Relaxed structures from a DFT study of 1,2,4-triazole adsorbed on Ru(0001), with a full layer of H in fcc hollows

They can include metastable forms and reference structures, such as a clean host or a free molecule. Learned potentials proposed many of the starting structures, and made any amorphous part.

A slab (C2H19N3Ru64), relaxed in r2SCAN+rVV10 with the first 32 atoms held:
88
Lattice="10.788 0 0 -5.394 9.3427 0 0 0 28" pbc="T T F"
Ru 0 1.557 5
Ru 2.697 1.557 5
Ru 5.394 1.557 5
Ru 8.091 1.557 5
Ru -1.349 3.893 5
Ru 1.349 3.893 5
Ru 4.045 3.893 5
Ru 6.743 3.893 5
Ru -2.697 6.229 5
Ru 0 6.229 5
Ru 2.697 6.229 5
Ru 5.394 6.229 5
Ru -4.045 8.564 5
Ru -1.349 8.564 5
Ru 1.349 8.564 5
Ru 4.045 8.564 5
Ru 1.349 0.779 7.126
Ru 4.045 0.779 7.126
Ru 6.743 0.779 7.126
Ru 9.44 0.779 7.126
Ru 0 3.114 7.126
Ru 2.697 3.114 7.126
Ru 5.394 3.114 7.126
Ru 8.091 3.114 7.126
Ru -1.349 5.45 7.126
Ru 1.349 5.45 7.126
Ru 4.045 5.45 7.126
Ru 6.743 5.45 7.126
Ru -2.697 7.786 7.126
Ru 0 7.786 7.126
Ru 2.697 7.786 7.126
Ru 5.394 7.786 7.126
Ru 5.396 1.556 9.223
Ru 8.099 1.556 9.224
Ru -1.344 3.888 9.223
Ru 1.354 3.889 9.231
Ru 4.05 3.889 9.223
Ru 6.747 3.89 9.238
Ru -2.695 6.228 9.221
Ru 0.005 6.225 9.229
Ru 2.703 6.226 9.229
Ru 5.401 6.226 9.221
Ru -1.346 8.562 9.234
Ru 1.354 8.562 9.229
Ru 4.053 8.563 9.232
Ru 0.012 1.551 9.252
Ru 2.695 1.55 9.254
Ru -4.04 8.57 9.252
Ru 4.068 0.775 11.331
Ru 6.748 0.779 11.327
Ru 9.43 0.779 11.332
Ru -0.007 3.124 11.33
Ru 2.719 3.127 11.332
Ru 5.398 3.11 11.33
Ru 8.102 3.108 11.332
Ru -1.345 5.445 11.327
Ru 4.052 5.445 11.331
Ru 6.749 5.442 11.328
Ru 1.356 5.451 11.333
Ru -2.679 7.773 11.331
Ru 0.012 7.78 11.332
Ru 2.699 7.779 11.331
Ru 5.393 7.768 11.338
Ru 1.357 0.778 11.466
H 1.357 2.516 12.314
H -2.516 9.237 12.344
H 5.223 9.229 12.339
H 8.085 0.001 12.366
H -1.318 2.318 12.387
H 4.025 2.317 12.383
H 6.753 2.336 12.367
H -2.693 4.663 12.369
H -0.001 4.677 12.368
H 2.715 4.673 12.374
H 5.41 4.662 12.368
H -4.045 7.026 12.374
H -1.336 6.993 12.37
H 1.357 7.002 12.374
H 4.061 6.996 12.374
H 0.023 9.338 12.37
N 1.369 0.782 13.825
H -4.371 8.125 14.036
H 1.765 2.732 14.511
N -4.191 8.992 14.534
C 1.588 1.698 14.76
C -4.07 9.264 15.839
N 1.567 1.208 16.017
H -4.164 8.514 16.607

A slab (C2H19N3Ru64), relaxed in r2SCAN+rVV10 with the first 32 atoms held:
88
Lattice="10.788 0 0 -5.394 9.3427 0 0 0 28" pbc="T T F"
Ru 0 1.557 5
Ru 2.697 1.557 5
Ru 5.394 1.557 5
Ru 8.091 1.557 5
Ru -1.349 3.893 5
Ru 1.349 3.893 5
Ru 4.045 3.893 5
Ru 6.743 3.893 5
Ru -2.697 6.229 5
Ru 0 6.229 5
Ru 2.697 6.229 5
Ru 5.394 6.229 5
Ru -4.045 8.564 5
Ru -1.349 8.564 5
Ru 1.349 8.564 5
Ru 4.045 8.564 5
Ru 1.349 0.779 7.126
Ru 4.045 0.779 7.126
Ru 6.743 0.779 7.126
Ru 9.44 0.779 7.126
Ru 0 3.114 7.126
Ru 2.697 3.114 7.126
Ru 5.394 3.114 7.126
Ru 8.091 3.114 7.126
Ru -1.349 5.45 7.126
Ru 1.349 5.45 7.126
Ru 4.045 5.45 7.126
Ru 6.743 5.45 7.126
Ru -2.697 7.786 7.126
Ru 0 7.786 7.126
Ru 2.697 7.786 7.126
Ru 5.394 7.786 7.126
Ru 0.005 1.555 9.234
Ru 2.702 1.555 9.233
Ru 5.399 1.555 9.232
Ru 8.096 1.555 9.233
Ru -1.344 3.89 9.235
Ru 1.353 3.89 9.232
Ru 4.05 3.891 9.231
Ru 6.747 3.89 9.232
Ru -2.692 6.226 9.233
Ru 0.005 6.226 9.232
Ru 2.702 6.225 9.232
Ru 5.399 6.226 9.232
Ru -4.041 8.561 9.232
Ru -1.343 8.561 9.232
Ru 1.354 8.561 9.231
Ru 4.051 8.561 9.23
Ru 1.357 0.776 11.337
Ru 4.052 0.775 11.337
Ru 6.748 0.775 11.337
Ru 9.447 0.774 11.334
Ru 0.009 3.11 11.337
Ru 2.702 3.11 11.338
Ru 5.402 3.111 11.337
Ru 8.097 3.112 11.336
Ru -1.342 5.445 11.338
Ru 1.356 5.444 11.338
Ru 4.054 5.444 11.337
Ru 6.751 5.444 11.338
Ru -2.69 7.782 11.337
Ru 0.007 7.781 11.337
Ru 2.704 7.781 11.337
Ru 5.402 7.782 11.338
H -1.338 2.323 12.351
H 1.368 2.325 12.373
H 4.054 2.331 12.372
H 6.74 2.324 12.369
H -2.685 4.677 12.374
H 0.011 4.676 12.37
H 2.704 4.665 12.375
H 5.405 4.663 12.375
H -4.039 7.003 12.373
H -1.338 7.001 12.374
H 1.362 7.001 12.373
H 4.056 7.003 12.374
H -5.38 9.335 12.37
H -2.686 9.338 12.374
H 0.012 9.338 12.374
H 2.701 9.333 12.368
H 9.934 0.311 14.9
H 7.488 1.14 14.973
N 9.623 1.267 14.976
C 8.371 1.758 14.996
N -0.262 2.269 15.001
N 8.41 3.076 15.043
C -1.045 3.336 15.043
H -0.636 4.333 15.078

A slab (C2H19N3Ru64), relaxed in r2SCAN+rVV10 with the first 32 atoms held:
88
Lattice="10.788 0 0 -5.394 9.3427 0 0 0 28" pbc="T T F"
Ru 0 1.557 5
Ru 2.697 1.557 5
Ru 5.394 1.557 5
Ru 8.091 1.557 5
Ru -1.349 3.893 5
Ru 1.349 3.893 5
Ru 4.045 3.893 5
Ru 6.743 3.893 5
Ru -2.697 6.229 5
Ru 0 6.229 5
Ru 2.697 6.229 5
Ru 5.394 6.229 5
Ru -4.045 8.564 5
Ru -1.349 8.564 5
Ru 1.349 8.564 5
Ru 4.045 8.564 5
Ru 1.349 0.779 7.126
Ru 4.045 0.779 7.126
Ru 6.743 0.779 7.126
Ru 9.44 0.779 7.126
Ru 0 3.114 7.126
Ru 2.697 3.114 7.126
Ru 5.394 3.114 7.126
Ru 8.091 3.114 7.126
Ru -1.349 5.45 7.126
Ru 1.349 5.45 7.126
Ru 4.045 5.45 7.126
Ru 6.743 5.45 7.126
Ru -2.697 7.786 7.126
Ru 0 7.786 7.126
Ru 2.697 7.786 7.126
Ru 5.394 7.786 7.126
Ru 0.005 1.554 9.232
Ru 2.702 1.554 9.233
Ru 5.399 1.554 9.231
Ru 8.096 1.554 9.23
Ru -1.343 3.89 9.234
Ru 1.354 3.891 9.233
Ru 4.051 3.89 9.232
Ru 6.747 3.891 9.233
Ru -2.692 6.226 9.235
Ru 0.005 6.226 9.232
Ru 2.702 6.227 9.232
Ru 5.399 6.226 9.232
Ru -4.041 8.561 9.233
Ru -1.343 8.562 9.232
Ru 1.354 8.561 9.232
Ru 4.05 8.561 9.232
Ru 1.356 0.775 11.337
Ru 4.053 0.774 11.337
Ru 6.75 0.774 11.337
Ru 9.447 0.774 11.338
Ru 0.009 3.112 11.337
Ru 2.704 3.111 11.337
Ru 5.399 3.111 11.337
Ru 8.099 3.11 11.334
Ru -1.339 5.446 11.337
Ru 1.354 5.445 11.338
Ru 4.054 5.446 11.338
Ru 6.748 5.448 11.337
Ru -2.691 7.781 11.338
Ru 0.008 7.78 11.338
Ru 2.705 7.779 11.338
Ru 5.403 7.779 11.338
H -1.334 2.329 12.37
H 1.359 2.331 12.374
H 4.058 2.331 12.374
H 6.748 2.328 12.369
H -2.686 4.659 12.352
H 0.02 4.659 12.372
H 2.706 4.667 12.372
H 5.392 4.659 12.371
H -4.033 7.013 12.374
H -1.337 7.013 12.368
H 1.356 7.001 12.375
H 4.057 6.999 12.375
H -5.387 9.339 12.373
H -2.687 9.337 12.374
H 0.013 9.336 12.373
H 2.708 9.339 12.374
H 8.799 2.752 14.933
H 6.3 3.402 14.994
N 8.42 3.684 14.989
C 7.136 4.084 15.007
N -1.54 4.75 14.999
N 7.079 5.402 15.037
C -2.398 5.757 15.03
H -2.062 6.782 15.049

A slab (C2H19N3Ru64), relaxed in r2SCAN+rVV10 with the first 32 atoms held:
88
Lattice="10.788 0 0 -5.394 9.3427 0 0 0 28" pbc="T T F"
Ru 0 1.557 5
Ru 2.697 1.557 5
Ru 5.394 1.557 5
Ru 8.091 1.557 5
Ru -1.349 3.893 5
Ru 1.349 3.893 5
Ru 4.045 3.893 5
Ru 6.743 3.893 5
Ru -2.697 6.229 5
Ru 0 6.229 5
Ru 2.697 6.229 5
Ru 5.394 6.229 5
Ru -4.045 8.564 5
Ru -1.349 8.564 5
Ru 1.349 8.564 5
Ru 4.045 8.564 5
Ru 1.349 0.779 7.126
Ru 4.045 0.779 7.126
Ru 6.743 0.779 7.126
Ru 9.44 0.779 7.126
Ru 0 3.114 7.126
Ru 2.697 3.114 7.126
Ru 5.394 3.114 7.126
Ru 8.091 3.114 7.126
Ru -1.349 5.45 7.126
Ru 1.349 5.45 7.126
Ru 4.045 5.45 7.126
Ru 6.743 5.45 7.126
Ru -2.697 7.786 7.126
Ru 0 7.786 7.126
Ru 2.697 7.786 7.126
Ru 5.394 7.786 7.126
Ru 2.7 1.556 9.233
Ru 5.399 1.555 9.229
Ru 8.097 1.555 9.23
Ru 4.047 3.892 9.223
Ru 6.749 3.892 9.223
Ru -2.693 6.223 9.224
Ru 0.005 6.224 9.231
Ru 2.702 6.225 9.223
Ru 5.399 6.226 9.237
Ru -4.043 8.563 9.223
Ru -1.344 8.561 9.229
Ru 1.355 8.561 9.229
Ru 4.052 8.562 9.222
Ru 0.006 1.563 9.253
Ru -1.336 3.886 9.252
Ru 1.346 3.885 9.253
Ru 1.365 0.764 11.332
Ru 4.056 0.772 11.332
Ru 6.745 0.773 11.332
Ru 9.439 0.757 11.331
Ru 2.717 3.109 11.332
Ru 5.4 3.115 11.327
Ru 8.079 3.116 11.33
Ru 4.051 5.446 11.33
Ru 6.752 5.444 11.332
Ru -1.353 5.459 11.333
Ru 1.365 5.46 11.333
Ru -2.694 7.78 11.328
Ru 0.007 7.787 11.332
Ru 2.704 7.781 11.332
Ru 5.4 7.783 11.33
Ru 0.01 3.11 11.466
H 1.524 2.235 12.345
H 9.29 2.242 12.313
H 0.008 4.849 12.326
H 0.006 0.026 12.377
H 4.066 2.332 12.369
H 6.738 2.335 12.369
H -2.666 4.653 12.386
H 2.679 4.653 12.377
H 5.404 4.672 12.368
H -4.041 6.998 12.368
H -1.35 7.012 12.369
H 1.366 7.006 12.373
H 4.061 6.998 12.37
H -2.683 9.327 12.37
H 0.009 9.339 12.374
H 2.708 9.33 12.374
N 0.022 3.089 13.864
H 9.769 1.272 14.335
H 1.124 4.855 14.399
C -0.475 2.149 14.652
C 0.614 3.962 14.724
N -0.187 2.461 15.918
N 0.509 3.618 15.991
H -0.42 1.959 16.758

A slab (C2H19N3Ru64), relaxed in rev-vdW-DF2 with the first 32 atoms held:
88
Lattice="10.8452 0 0 -5.4226 9.3922 0 0 0 28.1484" pbc="T T F"
Ru 0 1.565 5.027
Ru 2.711 1.565 5.027
Ru 5.423 1.565 5.027
Ru 8.134 1.565 5.027
Ru -1.356 3.914 5.027
Ru 1.356 3.914 5.027
Ru 4.066 3.914 5.027
Ru 6.779 3.914 5.027
Ru -2.711 6.262 5.027
Ru 0 6.262 5.027
Ru 2.711 6.262 5.027
Ru 5.423 6.262 5.027
Ru -4.066 8.609 5.027
Ru -1.356 8.609 5.027
Ru 1.356 8.609 5.027
Ru 4.066 8.609 5.027
Ru 1.356 0.783 7.164
Ru 4.066 0.783 7.164
Ru 6.779 0.783 7.164
Ru 9.49 0.783 7.164
Ru 0 3.131 7.164
Ru 2.711 3.131 7.164
Ru 5.423 3.131 7.164
Ru 8.134 3.131 7.164
Ru -1.356 5.479 7.164
Ru 1.356 5.479 7.164
Ru 4.066 5.479 7.164
Ru 6.779 5.479 7.164
Ru -2.711 7.827 7.164
Ru 0 7.827 7.164
Ru 2.711 7.827 7.164
Ru 5.423 7.827 7.164
Ru 0.012 1.559 9.301
Ru 2.709 1.558 9.303
Ru 5.425 1.564 9.272
Ru 8.141 1.565 9.273
Ru -1.351 3.909 9.272
Ru 1.361 3.91 9.279
Ru 4.072 3.91 9.272
Ru 6.783 3.911 9.285
Ru -2.709 6.26 9.271
Ru 0.005 6.258 9.277
Ru 2.718 6.258 9.277
Ru 5.429 6.259 9.27
Ru -4.062 8.616 9.3
Ru -1.353 8.608 9.282
Ru 1.361 8.608 9.277
Ru 4.074 8.608 9.279
Ru 4.087 0.779 11.39
Ru 6.783 0.783 11.386
Ru 9.479 0.783 11.391
Ru -0.005 3.141 11.389
Ru 2.73 3.142 11.391
Ru 5.426 3.126 11.389
Ru 8.144 3.126 11.391
Ru -1.353 5.474 11.386
Ru 1.362 5.48 11.392
Ru 4.073 5.475 11.39
Ru 6.784 5.471 11.388
Ru -2.694 7.816 11.39
Ru 0.011 7.822 11.39
Ru 2.712 7.821 11.39
Ru 5.421 7.811 11.396
Ru 1.363 0.782 11.52
H 8.128 0.001 12.434
H 4.047 2.33 12.448
H 6.788 2.348 12.435
H 1.363 2.529 12.391
H -2.707 4.689 12.436
H -0.002 4.702 12.436
H 2.728 4.699 12.441
H 5.436 4.687 12.436
H -1.344 7.03 12.437
H 1.363 7.04 12.441
H 4.08 7.033 12.44
H -4.067 7.063 12.44
H -2.527 9.287 12.42
H 5.25 9.282 12.409
H 0.022 9.389 12.437
H -1.327 2.332 12.452
N 1.376 0.773 13.905
H -4.43 8.158 14.101
H 1.81 2.724 14.608
N -4.235 9.027 14.61
C 1.612 1.684 14.852
C -4.11 9.288 15.924
N 1.58 1.184 16.11
H -4.219 8.53 16.694

A slab (C2H19N3Ru64), relaxed in vdW-DF2 with the first 32 atoms held:
88
Lattice="11.1785 0 0 -5.5893 9.6809 0 0 0 29.0136" pbc="T T F"
Ru 0 1.613 5.181
Ru 2.795 1.613 5.181
Ru 5.589 1.613 5.181
Ru 8.384 1.613 5.181
Ru -1.398 4.034 5.181
Ru 1.398 4.034 5.181
Ru 4.191 4.034 5.181
Ru 6.987 4.034 5.181
Ru -2.795 6.455 5.181
Ru 0 6.455 5.181
Ru 2.795 6.455 5.181
Ru 5.589 6.455 5.181
Ru -4.191 8.874 5.181
Ru -1.398 8.874 5.181
Ru 1.398 8.874 5.181
Ru 4.191 8.874 5.181
Ru 1.398 0.807 7.384
Ru 4.191 0.807 7.384
Ru 6.987 0.807 7.384
Ru 9.782 0.807 7.384
Ru 0 3.227 7.384
Ru 2.795 3.227 7.384
Ru 5.589 3.227 7.384
Ru 8.384 3.227 7.384
Ru -1.398 5.647 7.384
Ru 1.398 5.647 7.384
Ru 4.191 5.647 7.384
Ru 6.987 5.647 7.384
Ru -2.795 8.068 7.384
Ru 0 8.068 7.384
Ru 2.795 8.068 7.384
Ru 5.589 8.068 7.384
Ru 0.005 1.611 9.565
Ru 2.8 1.611 9.567
Ru 5.595 1.611 9.566
Ru 8.389 1.611 9.566
Ru -1.392 4.031 9.566
Ru 1.403 4.031 9.566
Ru 4.198 4.031 9.566
Ru 6.992 4.031 9.566
Ru -2.789 6.45 9.564
Ru 0.005 6.451 9.565
Ru 2.8 6.451 9.566
Ru 5.595 6.451 9.565
Ru -4.187 8.871 9.566
Ru -1.391 8.872 9.566
Ru 1.403 8.871 9.566
Ru 4.198 8.871 9.567
Ru 1.401 0.804 11.743
Ru 4.2 0.806 11.743
Ru 6.992 0.804 11.747
Ru 9.789 0.803 11.748
Ru 0.007 3.222 11.748
Ru 2.803 3.224 11.747
Ru 5.594 3.222 11.747
Ru 8.39 3.222 11.747
Ru -1.391 5.644 11.747
Ru 1.404 5.644 11.747
Ru 4.198 5.644 11.747
Ru 6.993 5.645 11.748
Ru -2.789 8.063 11.742
Ru 0.008 8.065 11.747
Ru 2.801 8.064 11.747
Ru 5.595 8.065 11.747
H -2.791 9.673 12.748
H -1.389 2.417 12.771
H 1.404 2.425 12.766
H 4.195 2.423 12.769
H 6.992 2.415 12.77
H -2.789 4.838 12.77
H 0.004 4.836 12.768
H 2.801 4.837 12.77
H 5.598 4.839 12.769
H -4.185 7.258 12.772
H -1.389 7.26 12.77
H 1.402 7.258 12.77
H 4.198 7.258 12.769
H 0.012 9.672 12.768
H 2.801 9.679 12.768
H 5.589 9.674 12.767
H -3.456 7.817 15.548
N 1.508 0.111 15.616
H -1.004 8.686 15.629
N -3.152 8.778 15.608
C -1.895 9.292 15.638
N 3.638 0.94 15.674
C 2.288 1.193 15.659
H 1.873 2.187 15.678
